Relaxed structures: amorphous SiO2/HfO2 with an oxide layer of 75% Sc and 25% Ca

Each slab has the added oxide between SiO2 below and HfO2 above. Learned potentials melted, quenched and relaxed it. DFT then relaxed only its middle, for up to 12 steps.

A slab (Ca2Hf24O107Sc6Si24), relaxed in r2SCAN:
163
Lattice="10.5 0 0 0 10.5 0 0 0 29" pbc="T T F"
O 8.038 7.598 5.457
O 1.297 8.131 5.543
O 9.515 9.741 5.48
O 1.598 0.231 5.707
O 1.614 5.299 5.66
O 8.597 4.931 5.843
O 6.602 9.758 5.936
O 2.584 2.646 5.957
Si 0.568 9.525 6.04
Si 8.099 9.102 6.087
O 4.185 0.449 6.418
Si 8.619 6.443 6.421
Si 1.216 6.733 6.384
Si 2.69 1.112 6.54
O 0.085 3.268 6.455
Si 1.607 3.85 6.465
O 10.165 6.702 6.823
Si 9.147 3.828 6.919
O 7.977 2.748 7.085
Si 5.559 10.349 7.076
O 2.138 6.81 7.719
O 8.351 9.051 7.699
O 0.426 9.484 7.667
O 6.371 1.012 7.823
O 7.773 6.522 7.794
O 2.039 4.202 7.983
O 2.243 1.185 8.109
O 9.152 0.88 8.284
Si 7.746 1.691 8.28
O 5.19 9.317 8.308
O 9.245 4.48 8.427
Si 9.56 9.828 8.454
Si 2.451 5.575 8.731
Si 8.066 5.465 8.975
O 4.051 5.562 8.977
O 6.657 4.666 9.054
Si 1.994 0.995 9.693
O 7.562 2.111 9.845
Si 5.24 4.825 9.811
Si 5.341 9.851 9.909
O 1.564 5.558 10.035
O 9.695 9.356 9.984
O 2.367 9.954 10.034
O 0.451 1.119 10.206
O 4.709 0.8 10.356
O 4.846 3.396 10.376
O 6.871 10.108 10.447
O 8.313 6.017 10.492
O 2.63 2.135 10.631
O 4.535 8.674 10.719
Si 7.388 1.046 11.112
O 5.691 5.802 11.056
Si 10.164 10.474 11.061
Si 4.168 2.153 11.177
Si 2.989 9.022 11.19
O 2.109 7.695 11.359
Si 1.798 6.101 11.54
O 8.918 0.804 11.647
Si 7.229 5.843 11.757
Ca 9.661 3.664 11.879
O 0.393 5.675 12.198
O 0.481 9.803 12.25
O 3.048 5.482 12.3
O 6.701 1.696 12.367
O 7.546 4.402 12.406
O 3.148 9.794 12.586
O 4.251 2.373 12.762
O 6.931 7.008 12.81
Sc 4.705 6.496 12.866
Sc 6.01 3.221 13.561
Si 0.205 9.34 13.796
O 10.018 7.886 13.863
O 10.114 3.839 14.033
O 5.015 5.008 14.051
Sc 0.075 5.958 14.134
O 3.757 7.689 14.073
Si 3.191 9.174 14.108
O 9.732 10.414 14.429
O 1.617 9.328 14.631
Ca 7.918 7.873 14.755
O 7.806 2.915 15.016
O 4.064 10.156 14.978
O 8.701 5.672 15.052
Si 8.987 4.051 15.2
Sc 3.369 4.72 15.247
Sc 8.405 0.882 15.408
O 5.196 2.827 15.415
O 1.569 5.973 15.414
Sc 3.706 1.486 15.475
O 7.111 9.912 15.527
O 2.33 3.005 15.593
O 9.74 3.803 16.666
O 4.44 5.088 16.935
O 10.181 0.978 16.975
O 10.247 8.161 17.032
O 2.305 0.934 17.117
O 4.983 0.949 17.128
O 7.5 7.801 17.126
O 7.528 1.249 17.236
Hf 6.155 2.775 17.233
O 5.032 8.026 17.18
O 2.284 8.199 17.229
Hf 1.04 2.712 17.28
O 7.164 4.572 17.278
Hf 1.095 6.54 17.332
Hf 6.206 9.712 17.332
Hf 0.936 9.8 17.497
O 1.778 4.59 17.566
Hf 6.082 6.309 17.661
O 9.94 6.139 18.53
O 4.709 2.943 18.636
Hf 8.777 4.424 18.629
Hf 8.853 7.989 18.617
Hf 3.639 1.029 18.728
Hf 8.912 1.101 18.738
Hf 3.445 4.615 18.715
Hf 3.653 8.11 18.735
O 10.049 2.804 18.877
O 10.011 9.805 18.94
O 7.484 9.742 18.985
O 4.754 9.818 18.975
O 2.231 2.679 19.089
O 4.748 6.301 19.133
O 2.219 6.443 19.126
O 7.477 2.793 19.165
O 7.484 6.3 19.192
O 2.198 9.862 19.156
O 3.366 1.052 20.809
O 8.617 1.052 20.813
O 3.364 4.552 20.811
O 8.616 4.551 20.815
O 3.367 8.052 20.808
O 8.618 8.05 20.813
O 0.838 1.052 21.002
O 6.089 1.052 21.006
O 6.087 4.55 21.005
O 0.837 4.552 21.006
O 0.838 8.052 21.005
O 6.091 8.05 21.004
Hf 1.952 2.803 21.292
Hf 7.204 2.802 21.298
Hf 1.952 6.303 21.292
Hf 7.203 6.3 21.296
Hf 1.954 9.802 21.29
Hf 7.205 9.801 21.295
Hf 4.617 1.05 22.395
Hf 9.869 1.05 22.396
Hf 4.616 4.549 22.396
Hf 9.867 4.551 22.399
Hf 4.617 8.05 22.392
Hf 9.868 8.051 22.398
O 0.515 2.8 22.819
O 3.321 2.803 22.767
O 5.763 2.8 22.822
O 8.573 2.803 22.773
O 0.514 6.302 22.82
O 3.32 6.306 22.766
O 5.762 6.299 22.818
O 8.571 6.303 22.771
O 0.515 9.802 22.818
O 3.322 9.805 22.765
O 5.763 9.8 22.818
O 8.572 9.804 22.77

A slab (Ca2Hf24O107Sc6Si24), relaxed in r2SCAN:
163
Lattice="10.5 0 0 0 10.5 0 0 0 29" pbc="T T F"
O 3.55 8.438 5.421
O 6.117 7.909 5.483
O 0.806 8.001 5.615
O 8.722 7.001 5.654
O 2.307 5.9 5.862
Si 2.321 7.546 6.043
O 5.354 0.035 6.08
O 6.654 5.325 6.123
Si 4.986 8.916 6.108
Si 7.18 6.887 6.213
O 6.625 2.439 6.485
Si 10.06 7.42 6.52
O 7.717 10.283 6.949
Si 6.469 0.862 7.005
O 0.992 3.598 7.056
Si 6.401 3.985 7.066
Si 1.484 5.181 7.111
O 0.138 6.085 7.28
O 4.889 4.062 7.636
O 9.618 8.591 7.571
O 7.299 7.582 7.699
O 2.421 7.739 7.658
O 4.834 8.659 7.714
Si 8.091 9.01 7.936
O 7.447 4.266 8.265
O 2.571 5.163 8.337
Si 1.266 2.675 8.391
O 0.709 1.144 8.504
Si 3.432 8.661 8.508
O 2.777 10.134 8.501
O 6.251 1.048 8.63
O 2.889 2.609 8.582
Si 3.678 4.028 8.702
O 7.147 9.366 9.233
Si 1.663 0.253 9.488
O 0.625 3.424 9.689
Si 7.134 0.355 9.809
Si 7.714 4.439 9.861
O 8.756 0.488 10.029
O 8.545 5.81 9.983
O 3.876 8.064 9.956
O 9.097 8.282 10.186
O 0.658 9.707 10.187
O 4.035 4.218 10.281
O 8.63 3.24 10.456
O 2.472 0.992 10.647
O 6.538 7.365 10.588
Si 9.628 9.731 10.688
Si 8.135 7.135 10.781
O 6.442 4.565 10.855
Si 10.168 3.229 10.978
Si 5.039 7.703 11.025
O 6.343 0.607 11.217
Si 4.969 4.738 11.528
O 4.552 6.359 11.818
O 0.075 1.968 11.918
O 10.405 4.553 11.93
O 5.09 8.966 12.051
O 8.494 7.024 12.336
O 9.436 9.803 12.261
Sc 2.554 1.686 12.38
Si 5.505 10.467 12.431
O 4.788 4.125 12.98
O 4.314 0.799 13.095
O 2.115 3.534 13.152
Si 0.819 4.553 13.252
Sc 10.202 0.618 13.38
O 1.651 0.406 13.666
O 7.328 2.558 13.731
O 1.324 6.018 13.764
O 6.608 10.29 13.783
Si 8.502 7.212 13.921
Ca 3.566 6.48 14.302
O 6.936 7.599 14.256
Si 7.394 1.18 14.549
O 0.086 3.716 14.499
O 9.082 5.825 14.538
O 9.528 8.27 14.605
O 4.601 8.747 14.698
O 8.929 0.923 14.923
Sc 8.553 3.873 14.865
Si 6.183 8.892 14.855
Sc 3.042 10.112 14.95
Ca 5.28 3.316 15.022
Sc 1.905 3.141 15.267
Sc 0.398 7.034 15.295
O 2.061 8.341 15.502
O 2.951 1.508 15.7
O 3.047 4.697 15.658
O 7.023 4.576 15.771
O 6.54 1.426 15.886
O 6.734 9.274 16.279
O 9.072 3.183 17.142
O 1.317 3.137 17.241
O 1.152 6.561 17.214
O 3.742 10.038 17.322
O 9.027 6.709 17.369
O 1.243 10.22 17.415
O 3.697 6.706 17.468
O 6.476 6.705 17.452
Hf 7.789 1.491 17.586
O 3.857 3.155 17.587
Hf 2.365 8.373 17.612
O 8.829 10.149 17.6
Hf 2.579 4.925 17.704
Hf 7.555 5 17.704
Hf 7.753 8.312 17.744
Hf 2.49 1.379 17.755
O 6.702 3.169 17.866
O 6.248 1.027 18.816
Hf 10.322 3.191 18.856
Hf 10.33 6.602 18.943
Hf 10.336 10.186 18.944
Hf 5.076 6.716 18.963
Hf 4.922 10.085 19.003
Hf 5.149 3.157 19.052
O 1 4.882 19.094
O 0.928 8.358 19.059
O 6.222 8.547 19.08
O 0.956 1.481 19.157
O 8.954 4.884 19.346
O 6.171 5.014 19.259
O 3.708 1.337 19.43
O 8.945 1.545 19.36
O 3.706 4.936 19.424
O 8.954 8.34 19.445
O 3.631 8.401 19.419
O 4.83 3.166 21.088
O 10.079 3.163 21.086
O 4.831 6.655 21.087
O 10.079 6.66 21.086
O 4.833 10.156 21.082
O 10.085 10.158 21.086
O 2.3 3.159 21.277
O 7.551 3.16 21.28
O 2.301 6.657 21.277
O 7.552 6.658 21.283
O 2.305 10.159 21.285
O 7.556 10.157 21.275
Hf 3.417 1.41 21.567
Hf 8.668 1.41 21.563
Hf 3.42 4.909 21.569
Hf 8.669 4.909 21.569
Hf 3.42 8.407 21.564
Hf 8.672 8.408 21.568
Hf 0.831 3.159 22.671
Hf 6.082 3.158 22.673
Hf 0.833 6.658 22.672
Hf 6.082 6.656 22.674
Hf 0.832 10.157 22.674
Hf 6.085 10.156 22.666
O 4.785 1.411 23.038
O 10.033 1.412 23.039
O 4.787 4.916 23.047
O 10.037 4.916 23.044
O 4.789 8.409 23.037
O 10.039 8.41 23.044
O 1.976 1.41 23.096
O 7.227 1.405 23.088
O 1.98 4.906 23.095
O 7.231 4.905 23.098
O 1.982 8.406 23.094
O 7.232 8.41 23.095

A slab (Ca2Hf24O107Sc6Si24), relaxed in r2SCAN:
163
Lattice="10.5 0 0 0 10.5 0 0 0 29" pbc="T T F"
O 10.174 3.996 5.432
O 0.719 6.55 5.5
O 10.313 9.225 5.592
O 7.575 3.194 5.734
O 9.475 1.37 5.823
O 2.319 4.42 5.81
O 6.128 1.006 5.91
Si 9.132 2.937 6.14
O 4.923 3.544 6.084
Si 0.816 5 6.064
Si 0.765 8.012 6.203
O 2.261 8.677 6.263
Si 6.217 2.586 6.411
O 4.152 6.164 6.352
Si 10.264 0.127 6.477
O 5.412 8.695 6.486
Si 3.755 4.588 6.583
O 3.888 0.28 6.663
O 1.303 0.606 6.693
Si 5.433 10.312 6.804
Si 2.505 10.096 7.066
Si 4.936 7.294 7.229
O 9.269 3.171 7.744
O 0.504 5.069 7.662
O 6.242 6.45 7.676
O 0.287 7.834 7.748
O 9.679 10.195 7.94
O 6.409 2.52 8.036
O 3.454 4.271 8.147
O 8.171 8.088 8.097
O 6.099 10.469 8.287
Si 9.75 4.507 8.529
O 4.032 7.667 8.533
Si 9.619 8.668 8.497
O 8.523 5.543 8.656
Si 7.463 6.754 8.669
O 2.544 9.824 8.658
Si 6.594 1.3 9.097
Si 3.088 8.569 9.549
O 8.097 0.861 9.554
Si 3.226 4.144 9.764
O 2.219 2.862 9.928
O 10.295 3.965 9.94
O 9.729 9.101 10.085
O 0.113 1.265 10.194
O 6.939 6.864 10.172
Si 9.342 0.285 10.38
O 1.885 7.852 10.361
O 6.014 1.835 10.504
O 4.687 3.984 10.473
Si 0.717 2.754 10.55
O 4.103 9.209 10.648
O 2.656 5.349 10.669
O 7.268 4.309 10.968
Si 5.974 3.329 11.16
Si 7.582 5.902 11.339
O 9.134 6.325 11.479
Sc 0.248 7.471 11.47
O 8.913 0.181 11.939
O 0.721 2.946 12.136
Si 4.144 9.357 12.248
Sc 3.106 6.166 12.402
O 6.66 6.25 12.608
O 3.241 0.164 12.768
O 5.764 3.151 12.76
O 0.204 8.961 12.777
O 5.621 9.513 12.799
O 3.379 8.09 12.945
O 1.212 6.321 13.149
Si 9.639 10.084 13.256
Sc 0.588 2.615 13.992
O 10.455 0.696 14.106
O 7.52 1.521 14.113
Si 6.216 2.444 14.145
O 4.129 5.685 14.107
Si 3.447 0.919 14.178
O 8.57 9.486 14.343
O 5.022 1.285 14.439
Hf 6.078 6.431 14.441
Sc 6.594 10.087 14.389
O 2.523 2.211 14.462
Ca 1.683 8.705 14.465
Si 0.485 5.978 14.596
O 10.421 4.457 14.78
O 10.187 7.309 14.989
O 7.844 5.915 15.234
O 6.428 8.184 15.22
O 6.265 3.538 15.323
O 2.92 10.455 15.406
O 1.618 5.895 15.8
Sc 8.503 7.937 15.947
Ca 8.946 0.943 15.974
Sc 3.566 5.229 16.011
O 0.375 2.282 16.216
O 6.846 0.178 16.389
O 5.584 5.763 16.421
O 2.593 3.654 16.644
Hf 2.182 1.525 16.692
Hf 7.407 4.594 16.675
Hf 0.623 4.263 16.973
O 9.737 9.336 17.092
O 8.366 2.856 17.342
O 9.31 5.375 17.328
O 4.14 1.766 17.474
O 3.598 6.519 17.606
O 7.57 7.558 17.811
Hf 5.696 0.536 17.86
O 4.929 9.155 17.932
Hf 5.627 7.08 18.014
O 1.892 10.279 18.076
O 1.595 2.385 18.549
O 1.155 5.174 18.645
O 6.821 5.311 18.606
Hf 0.065 9.369 18.817
Hf 8.673 6.035 19.127
O 6.844 1.393 19.167
Hf 3.319 9.323 19.215
Hf 8.581 2.278 19.254
Hf 3.343 2.544 19.27
Hf 2.657 6.14 19.322
O 1.763 8.024 19.316
O 9.755 0.65 19.572
O 4.173 0.651 19.746
O 3.956 4.365 19.662
O 9.654 7.728 19.686
O 9.304 4.152 19.754
O 4.429 7.54 19.763
O 3.072 2.464 21.375
O 8.323 2.466 21.38
O 3.064 5.95 21.378
O 8.314 5.95 21.38
O 3.071 9.454 21.377
O 8.323 9.454 21.378
O 0.347 2.456 21.57
O 5.598 2.459 21.573
O 0.34 5.952 21.575
O 5.59 5.958 21.579
O 0.347 9.45 21.567
O 5.593 9.455 21.574
Hf 4.482 0.708 21.862
Hf 9.733 0.703 21.86
Hf 4.476 4.207 21.865
Hf 9.723 4.203 21.866
Hf 4.476 7.705 21.866
Hf 9.728 7.701 21.863
Hf 1.814 2.455 22.958
Hf 7.065 2.458 22.962
Hf 1.809 5.95 22.962
Hf 7.06 5.956 22.966
Hf 1.813 9.451 22.958
Hf 7.063 9.455 22.96
O 3.105 0.707 23.326
O 8.356 0.708 23.327
O 3.1 4.204 23.336
O 8.35 4.207 23.341
O 3.101 7.703 23.333
O 8.353 7.703 23.331
O 0.666 0.701 23.385
O 5.916 0.707 23.388
O 0.659 4.202 23.392
O 5.909 4.207 23.394
O 0.662 7.704 23.39
O 5.912 7.71 23.395

A slab (Ca2Hf24O107Sc6Si24), relaxed in r2SCAN:
163
Lattice="10.5 0 0 0 10.5 0 0 0 29" pbc="T T F"
O 3.506 0.895 5.393
O 6.03 0.002 5.52
O 0.724 1.404 5.543
O 8.492 1.073 5.621
O 3.828 8.836 5.832
Si 4.524 10.298 6.056
Si 2.151 1.126 6.276
Si 9.848 1.529 6.401
O 7.426 4.479 6.449
O 1.508 7.546 6.394
Si 7.138 0.727 6.466
O 4.62 3.964 6.505
O 1.972 4.996 6.602
O 9.909 5.659 6.684
O 9.697 3.078 6.807
Si 2.565 8.672 6.876
O 6.497 2.115 7.037
O 1.912 10.171 6.998
Si 6.124 3.7 7.108
Si 0.924 6.165 7.068
O 2.488 2.455 7.172
Si 3.104 3.962 7.173
Si 8.919 4.444 7.155
O 7.571 10.186 7.65
O 4.598 0.019 7.694
O 9.974 0.565 7.714
O 3.237 8.404 8.351
Si 8.942 10.105 8.532
O 3.309 4.565 8.638
O 0.801 6.593 8.637
O 6.092 4.233 8.652
O 8.658 4.427 8.774
O 9.435 8.549 8.766
Si 4.135 9.627 8.979
O 5.423 8.844 9.54
Si 10.23 7.408 9.574
Si 7.353 4.06 9.701
O 3.368 0.021 10.041
O 8.879 0.286 10.02
O 7.361 2.506 10.242
Si 3.295 4.762 10.269
O 9.038 6.655 10.311
O 2.784 6.272 10.609
O 2.216 3.657 10.786
O 0.692 7.936 10.778
Si 7.75 1.089 10.952
O 7.266 5.08 10.952
Si 5.903 9.02 11.065
O 6.576 10.496 11.095
O 4.584 4.631 11.318
O 6.813 7.746 11.403
Si 7.911 6.509 11.466
Si 1.56 6.78 11.54
Si 3.464 10.377 11.665
O 10.32 2.887 11.773
Si 1.067 3.861 11.91
O 0.687 5.448 11.896
Ca 0.052 0.377 12.032
O 4.556 9.164 11.984
O 4.211 1.275 12.108
O 2.05 10.257 12.308
O 8.417 1.237 12.387
Si 4.903 4.735 12.932
O 2.011 7.465 12.904
O 8.469 6.612 12.951
O 1.701 3.531 13.399
Si 4.286 1.75 13.621
Sc 9.219 2.735 13.587
O 4.311 3.349 13.637
O 6.365 4.795 13.566
O 4.014 5.931 13.686
Si 2.838 7.01 14.194
O 0.236 1.56 14.274
O 2.908 1.279 14.445
O 5.274 0.77 14.471
Si 1.61 2.344 14.52
Sc 7.908 7.399 14.689
O 8.117 9.378 14.659
O 7.732 2.199 14.815
O 9.253 4.305 14.871
O 3.379 8.374 14.881
O 1.961 6.129 15.24
Hf 7.131 0.363 15.37
Sc 7.153 4.139 15.371
Ca 3.764 4.62 15.8
Hf 3.915 10.095 15.753
O 1.951 3.106 15.897
Sc 0.156 5.288 15.885
O 9.346 6.886 15.95
O 5.521 3.221 16.009
O 6.491 6.531 16.005
O 5.713 9.468 16.161
O 7.351 1.022 17.293
O 3.826 1.102 17.264
Hf 5.698 7.698 17.445
O 0.184 3.839 17.541
O 3.897 6.446 17.509
O 3.637 9.014 17.498
O 0.402 1.232 17.606
O 7.503 3.683 17.584
O 0.57 8.917 17.646
O 0.631 6.359 17.672
O 7.577 8.524 17.726
Hf 5.656 2.448 17.841
Hf 9.415 7.708 17.838
Hf 2.057 2.355 17.919
O 3.826 3.672 17.912
Sc 9.16 2.283 17.966
Hf 2.213 7.567 18.084
O 5.958 6.135 18.91
O 9.05 6.106 19.035
Sc 7.387 10.134 19.131
O 5.62 0.899 19.224
Hf 0.424 4.944 19.198
Hf 7.502 4.858 19.225
Hf 4.112 5.163 19.188
Hf 3.971 10.247 19.176
Hf 0.37 10.306 19.161
O 2.225 0.839 19.325
O 9.081 0.82 19.309
O 2.29 6.069 19.484
O 5.524 8.802 19.456
O 1.895 3.491 19.597
O 5.729 3.639 19.6
O 9.337 8.815 19.626
O 9.196 3.584 19.66
O 2.232 8.79 19.67
O 0.431 4.723 21.278
O 3.916 4.724 21.279
O 7.421 4.723 21.274
O 0.429 9.974 21.282
O 3.925 9.972 21.286
O 7.428 9.973 21.288
O 0.43 2.197 21.481
O 3.928 2.196 21.479
O 7.432 2.198 21.476
O 0.424 7.448 21.474
O 3.923 7.447 21.48
O 7.425 7.447 21.471
Hf 2.178 3.314 21.767
Hf 5.678 3.313 21.76
Hf 9.181 3.312 21.763
Hf 2.174 8.565 21.767
Hf 5.675 8.565 21.77
Hf 9.176 8.565 21.766
Hf 0.43 0.726 22.87
Hf 3.929 0.727 22.87
Hf 7.431 0.73 22.87
Hf 0.424 5.979 22.863
Hf 3.921 5.975 22.864
Hf 7.423 5.977 22.859
O 2.175 4.685 23.24
O 5.671 4.684 23.229
O 9.174 4.686 23.23
O 2.177 9.934 23.242
O 5.678 9.934 23.243
O 9.183 9.934 23.24
O 2.181 1.876 23.297
O 5.682 1.877 23.29
O 9.179 1.877 23.297
O 2.17 7.127 23.293
O 5.676 7.124 23.292
O 9.171 7.127 23.291

A slab (Ca2Hf24O107Sc6Si24), relaxed in r2SCAN:
163
Lattice="10.5 0 0 0 10.5 0 0 0 29" pbc="T T F"
O 6.337 0.711 5.433
O 6.951 3.549 5.363
O 4.456 2.57 5.733
O 8.089 6.135 5.688
O 9.718 8.455 5.745
Si 6.037 2.273 5.874
O 7.079 8.586 5.915
O 1.895 8.942 5.897
O 0.237 0.528 6.04
Si 7.242 4.876 6.335
Si 8.378 7.651 6.281
Si 0.393 9.435 6.339
O 2.039 2.406 6.37
O 3.613 6.975 6.424
O 4.548 9.423 6.404
Si 6.135 9.835 6.354
O 5.799 5.492 6.729
Si 3.227 8.515 6.752
Si 0.662 1.818 6.946
O 9.952 2.892 6.861
Si 3.451 2.865 6.989
O 3.433 4.455 7.271
Si 4.321 5.8 7.295
O 6.229 2.314 7.472
O 8.01 4.345 7.68
O 8.595 7.397 7.868
O 6.647 10.227 7.852
O 0.296 9.447 7.952
Si 8.977 3.139 8.144
O 2.76 8.645 8.326
O 3.767 2.085 8.406
Si 6.831 1.205 8.473
O 0.946 1.65 8.557
O 8.358 1.677 8.575
O 4.397 6.359 8.791
Si 1.286 8.733 9.013
O 0.512 7.299 9.19
O 10.066 3.622 9.324
Si 9.334 7.626 9.312
Si 0.635 2.497 9.852
O 6.221 1.464 9.971
Si 3.567 2.772 9.952
O 9.155 9.079 9.97
O 2.013 3.256 10.206
O 4.381 4.164 10.23
Si 4.535 5.807 10.287
O 8.562 6.591 10.361
O 1.763 9.07 10.511
O 7.893 3.447 10.608
O 5.953 6.191 10.922
O 3.366 6.655 11.017
O 0.077 1.642 11.115
O 3.787 1.683 11.176
Si 7.03 2.277 11.191
Ca 9.48 4.737 11.346
Si 7.337 6.76 11.541
Si 2.413 7.883 11.456
Sc 8.612 9.708 11.738
O 7.773 1.087 12.041
O 1.109 7.01 11.998
O 7.286 8.287 12.002
O 6.192 3.077 12.447
O 3.136 8.815 12.537
Si 0.263 1.988 12.73
O 7.828 5.744 12.714
Si 3.373 1.726 12.759
O 10.088 9.021 12.908
O 1.802 1.626 13
O 10.115 3.412 13.005
O 3.768 3.193 13.337
Si 0.363 7.675 13.258
Si 5.283 3.614 13.686
O 3.996 0.634 13.848
O 10.035 1.035 13.858
Ca 8.101 2.357 13.988
O 9.907 6.731 14.146
O 5.222 5.152 14.187
O 1.523 7.857 14.442
Hf 3.17 9.117 14.459
Sc 8.214 5.77 14.725
O 4.495 7.702 14.731
O 5.856 2.671 14.906
Si 5.053 6.324 15.357
O 8.223 3.988 15.571
O 1.499 9.916 15.745
Hf 10.297 0.565 15.788
Hf 4.572 1.397 15.827
O 6.604 6.481 15.863
Sc 10.471 7.849 15.897
O 8.435 1.353 16.098
O 3.093 2.445 16.296
O 3.944 10.037 16.265
O 9.327 9.444 16.355
O 9.14 6.563 16.523
O 3.984 5.989 16.567
Hf 7.773 2.97 17.266
O 6 1.432 17.44
O 0.789 1.132 17.559
O 1.174 7.96 17.619
O 6.498 4.614 17.749
Hf 2.369 9.934 17.67
Hf 7.699 6.33 17.823
Sc 7.852 10.231 17.763
O 1.583 4.768 17.903
O 6.849 8.216 17.935
Hf 2.716 6.492 18.037
Sc 2.3 2.745 18.074
O 9.058 4.155 18.243
O 3.623 8.459 18.381
O 3.364 0.867 18.635
O 8.51 1.488 18.595
O 3.991 3.234 19.078
O 9.19 9.621 19.119
O 9.303 6.575 19.189
Hf 5.165 1.396 19.318
Hf 0.079 4.801 19.278
Hf 5.383 8.116 19.302
Sc 10.257 1.009 19.374
Hf 5.354 4.629 19.376
O 4.111 6.242 19.389
Hf 0.003 8.177 19.387
O 0.924 2.914 19.739
O 1.268 9.865 19.695
O 6.101 10.038 19.691
O 6.583 6.412 19.788
O 1.337 6.498 19.825
O 6.455 2.921 19.863
O 0.044 1.194 21.449
O 5.292 1.194 21.456
O 0.044 4.694 21.45
O 5.293 4.693 21.456
O 0.044 8.193 21.451
O 5.294 8.193 21.455
O 2.571 4.689 21.649
O 2.572 8.189 21.647
O 2.571 1.189 21.651
O 7.819 1.189 21.651
O 7.82 4.69 21.65
O 7.821 8.188 21.651
Hf 1.458 2.939 21.934
Hf 6.707 2.939 21.94
Hf 1.458 6.439 21.933
Hf 6.707 6.439 21.94
Hf 1.459 9.939 21.935
Hf 6.708 9.938 21.94
Hf 4.044 1.187 23.04
Hf 9.296 1.188 23.035
Hf 4.043 4.688 23.04
Hf 9.295 4.689 23.036
Hf 4.043 8.187 23.038
Hf 9.296 8.187 23.037
O 0.091 2.94 23.406
O 5.339 2.941 23.414
O 0.091 6.441 23.408
O 5.339 6.442 23.413
O 0.091 9.942 23.407
O 5.339 9.941 23.412
O 2.898 2.939 23.462
O 8.151 2.939 23.462
O 2.898 6.438 23.461
O 8.15 6.438 23.464
O 2.899 9.938 23.462
O 8.151 9.938 23.463

A slab (Ca2Hf24O107Sc6Si24), relaxed in r2SCAN:
163
Lattice="10.5 0 0 0 10.5 0 0 0 29" pbc="T T F"
O 7.549 8.555 5.366
O 9.002 6.321 5.548
O 10.416 8.448 5.503
O 5.518 10.246 5.71
O 6.22 2.295 5.898
Si 8.935 7.883 5.907
O 3.552 1.296 6.008
O 8.865 1.651 6.091
O 2.268 9.375 6.119
O 0.997 1.225 6.236
O 2.024 6.709 6.16
O 0.493 4.634 6.306
Si 5.123 1.172 6.388
O 8.237 4.099 6.357
Si 1.264 8.144 6.407
Si 6.49 9.203 6.445
Si 2.34 0.419 6.642
Si 7.66 2.62 6.61
Si 9.44 5.14 6.576
Si 1.809 5.321 7.026
Si 10.136 1.412 7.061
O 3.163 4.462 7.329
O 5.609 8.139 7.301
O 8.773 8.165 7.516
O 7.305 10.165 7.493
O 9.89 0.076 7.939
O 5.156 1.197 8.026
O 0.75 8.021 7.956
O 10.246 2.674 8.09
O 9.471 5.821 8.053
O 7.465 2.416 8.214
Si 8.641 9.618 8.218
O 2.434 0.303 8.252
O 1.423 5.681 8.579
O 5.323 3.706 8.726
Si 4.047 4.688 8.721
O 4.529 6.225 8.732
Si 0.167 6.698 8.752
Si 5.025 7.752 8.777
Si 6.013 2.256 8.923
O 3.753 8.69 9.193
Si 2.775 9.925 9.578
Si 0.025 2.84 9.703
O 6.412 7.641 9.678
O 8.25 9.335 9.764
O 9.645 7.337 9.922
O 1.56 2.482 10.099
O 3.355 4.315 10.161
Si 7.974 7.772 10.161
O 1.451 9.328 10.225
O 10.263 4.347 10.309
O 9.576 1.765 10.441
O 6.209 1.998 10.495
O 3.555 0.232 10.735
Si 2.505 3.329 11.135
O 7.51 4.17 11.442
O 0.94 6.586 11.482
Sc 0.394 8.51 11.514
O 7.851 6.965 11.579
Si 0.353 5.114 11.67
Si 6.958 2.667 11.769
O 9.623 9.936 11.846
Si 9.472 1.011 11.878
O 3.317 2.34 12.129
O 1.569 4.171 12.163
Si 3.432 0.703 12.282
O 7.96 1.477 12.338
Si 7.988 5.481 12.318
O 9.556 5.213 12.682
O 2.06 0.127 13.018
O 0 1.694 12.953
O 6.095 2.723 13.11
O 4.679 0.263 13.163
O 7.085 5.697 13.627
O 7.227 9.405 13.889
Si 0.811 0.679 13.966
Sc 6.41 0.766 14.008
Sc 6.187 7.633 14.033
O 10.309 10.016 14.392
O 4.46 4.458 14.604
Sc 6.191 3.771 14.822
O 4.418 7.304 14.766
O 1.383 1.389 15.321
Ca 3.346 2.642 15.48
Hf 8.691 9.416 15.462
O 5.568 1.836 15.616
O 7.821 0.786 15.694
O 7.182 7.731 15.714
O 9.846 7.811 15.698
O 2.084 4.503 15.84
Hf 3.738 5.792 15.865
Sc 8.649 6.316 16.036
O 7.313 4.797 16.088
O 4.657 3.884 17.229
O 10.141 10.156 17.185
Hf 6.619 0.963 17.281
Hf 0.909 1.232 17.358
O 10.172 5.85 17.351
O 2.407 6.444 17.367
O 5.022 6.428 17.425
Ca 1.067 8.261 17.389
O 5.178 9.914 17.385
O 10.213 2.961 17.471
Sc 6.235 8.142 17.548
O 7.751 9.496 17.595
Hf 1.253 4.549 17.656
O 2.336 2.631 17.82
O 7.127 2.869 17.828
O 2.331 10.413 17.844
Hf 6.48 4.81 17.934
O 7.661 6.671 17.979
Hf 8.891 2.842 19.022
Hf 3.91 3.167 18.982
Hf 3.883 9.87 18.968
Hf 9.179 10.01 18.985
O 7.864 1.022 19.107
Hf 9.252 6.199 19.112
Hf 3.667 6.556 19.059
O 2.62 4.759 19.223
O 2.66 8.234 19.226
O 4.78 1.277 19.331
O 10.455 1.136 19.403
O 7.948 4.62 19.365
O 10.074 8.136 19.361
O 5.234 8.169 19.447
O 10.477 4.601 19.55
O 5.183 4.744 19.578
O 9.228 2.936 21.148
O 9.229 6.428 21.148
O 9.232 9.928 21.148
O 3.976 2.933 21.158
O 3.977 6.43 21.158
O 3.981 9.929 21.156
O 1.258 9.925 21.347
O 6.506 9.927 21.349
O 1.256 2.924 21.35
O 6.503 2.928 21.353
O 1.256 6.424 21.352
O 6.505 6.427 21.354
Hf 0.146 1.174 21.632
Hf 5.393 1.177 21.642
Hf 0.142 4.675 21.635
Hf 5.391 4.678 21.643
Hf 0.146 8.173 21.633
Hf 5.394 8.178 21.642
Hf 2.727 2.923 22.742
Hf 7.981 2.928 22.736
Hf 2.728 6.423 22.742
Hf 7.982 6.426 22.737
Hf 2.728 9.924 22.74
Hf 7.982 9.926 22.734
O 4.024 1.177 23.113
O 9.276 1.179 23.102
O 4.021 4.678 23.116
O 9.274 4.68 23.109
O 4.024 8.176 23.113
O 9.276 8.176 23.104
O 1.581 1.172 23.163
O 6.837 1.177 23.163
O 1.581 4.672 23.165
O 6.834 4.677 23.166
O 1.581 8.175 23.164
O 6.835 8.179 23.164
